Relaxed structures: Nb5SiAs2

Films of Nb5SiAs2 were cut with (100) or (101) faces. Each has the bulk's composition, and bare surfaces. Indices refer to the conventional cell of the ordered crystal (I4/mcm). The in-plane lattice was held at the bulk's, and all atoms relaxed.

Nb5SiAs2 (I4/mcm), relaxed in PBEsol:
{"group": "I4/mcm", "cell": {"a": 9.998, "c": 5.101}, "sites": [["As", "8h", 0.1659, 0.3341, 0.5], ["Nb", "4b", 0, 0.5, 0.25], ["Nb", "16k", 0.0755, 0.2185, 0], ["Si", "4a", 0, 0, 0.25]]}

The (100) surface of Nb5SiAs2 (I4/mcm), 10.0 Å film, relaxed in r2SCAN:
32
Lattice="5.1239 0 0 0 10.0798 0 0 0 22.3673" pbc="T T F"
Nb 2.562 4.264 6.643
Nb 0 5.816 6.643
As 2.562 1.716 7.003
As 0 8.364 7.003
Nb 0 2.879 7.834
Nb 2.562 7.2 7.834
Nb 1.281 0 8.632
Nb 3.843 0 8.632
Si 1.281 5.04 8.701
Si 3.843 5.04 8.701
Nb 2.562 2.888 9.452
Nb 0 7.192 9.452
As 0 1.679 10.288
As 2.562 8.401 10.288
Nb 0 4.28 10.859
Nb 2.562 5.8 10.859
Nb 2.562 0.76 11.508
Nb 0 9.32 11.508
As 2.562 3.361 12.08
As 0 6.719 12.08
Nb 0 2.152 12.915
Nb 2.562 7.928 12.915
Si 1.281 0 13.666
Si 3.843 0 13.666
Nb 1.281 5.04 13.735
Nb 3.843 5.04 13.735
Nb 2.562 2.16 14.533
Nb 0 7.919 14.533
As 0 3.324 15.364
As 2.562 6.756 15.364
Nb 0 0.776 15.724
Nb 2.562 9.304 15.724

The (100) surface of Nb5SiAs2 (I4/mcm), 10.0 Å film, relaxed in PBEsol:
32
Lattice="5.1005 0 0 0 9.9975 0 0 0 22.3673" pbc="T T F"
Nb 2.55 4.244 6.67
Nb 0 5.753 6.67
As 2.55 1.713 7.033
As 0 8.284 7.033
Nb 0 2.844 7.857
Nb 2.55 7.153 7.857
Nb 1.275 0 8.649
Nb 3.825 0 8.649
Si 1.275 4.999 8.723
Si 3.825 4.999 8.723
Nb 2.55 2.849 9.468
Nb 0 7.148 9.468
As 0 1.666 10.295
As 2.55 8.331 10.295
Nb 0 4.244 10.872
Nb 2.55 5.753 10.872
Nb 2.55 0.754 11.495
Nb 0 9.243 11.495
As 2.55 3.333 12.072
As 0 6.665 12.072
Nb 0 2.149 12.899
Nb 2.55 7.848 12.899
Si 1.275 0 13.645
Si 3.825 0 13.645
Nb 1.275 4.999 13.718
Nb 3.825 4.999 13.718
Nb 2.55 2.155 14.51
Nb 0 7.843 14.51
As 0 3.285 15.334
As 2.55 6.712 15.334
Nb 0 0.755 15.697
Nb 2.55 9.243 15.697

The (101) surface of Nb5SiAs2 (I4/mcm), 11.4 Å film, relaxed in r2SCAN:
40
Lattice="7.5739 0.0028 0 -0.8694 7.5239 0 0 0 23.6728" pbc="T T F"
Nb 0.99 2.093 6.789
As 4.607 4.891 6.981
Si 6.167 1.219 7.131
Nb 2 4.687 7.172
Nb 6.722 6.535 7.356
As 2.471 0.028 7.534
Nb 3.809 2.406 7.647
Nb 6.744 3.654 8.086
Nb 3.994 7.038 8.683
Nb 0.216 0.858 9.35
As 1.58 3.13 9.26
Nb 1.162 5.732 9.457
Si 5.426 1.951 9.59
Nb 4.028 4.23 9.712
As 6.091 5.888 9.981
Nb 3.023 1.159 10.333
Nb 6.933 3.54 11.045
As 2.934 6.322 11.413
Nb 5.867 0.439 11.689
Si 4.52 2.719 11.836
Nb 0.315 6.498 11.836
Nb 2.101 3.794 11.983
As 0.709 1.556 12.26
Nb 5.058 5.21 12.628
Nb 3.143 1.052 13.34
As -0.086 4.642 13.692
Nb 6.078 2.404 13.961
Si 3.654 3.53 14.083
Nb -0.543 7.251 14.216
Nb 2.298 5.752 14.323
As 4.398 7.37 14.413
Nb 1.297 2.691 14.989
Nb 5.194 5.036 15.587
Nb 4.291 1.976 16.026
As 2.084 0.374 16.138
Nb 0.484 5.343 16.316
Nb 6.766 0.442 16.501
Si 2.841 4.182 16.541
As 6.668 3.055 16.691
Nb 3.436 6.663 16.883

The (101) surface of Nb5SiAs2 (I4/mcm), 11.4 Å film, relaxed in PBEsol:
40
Lattice="7.5152 0 0 -0.8654 7.4652 0 0 0 23.6728" pbc="T T F"
Nb 0.996 2.084 6.81
As 4.576 4.849 7.018
Si 6.122 1.198 7.147
Nb 1.982 4.66 7.21
Nb 6.682 6.464 7.379
As 2.453 0.034 7.585
Nb 3.774 2.38 7.659
Nb 6.697 3.624 8.109
Nb 3.962 6.97 8.699
As 1.568 3.101 9.279
Nb 0.221 0.844 9.371
Nb 1.155 5.685 9.481
Si 5.381 1.929 9.595
Nb 3.989 4.199 9.723
As 6.037 5.836 9.996
Nb 2.991 1.137 10.345
Nb 6.883 3.512 11.047
As 2.916 6.273 11.424
Nb 5.832 0.43 11.688
Si 4.485 2.696 11.836
Nb 0.31 6.447 11.836
Nb 2.078 3.773 11.985
As 0.703 1.55 12.249
Nb 5.019 5.173 12.626
Nb 3.108 1.033 13.328
As -0.091 4.6 13.677
Nb 6.035 2.377 13.95
Si 3.62 3.498 14.078
Nb -0.544 7.198 14.192
Nb 2.271 5.713 14.302
As 4.357 7.311 14.394
Nb 1.275 2.669 14.974
Nb 5.151 5.001 15.564
Nb 4.253 1.954 16.014
As 2.074 0.371 16.088
Nb 0.459 5.313 16.294
Nb 6.724 0.437 16.462
Si 2.807 4.15 16.526
As 6.612 3.035 16.655
Nb 3.412 6.625 16.863
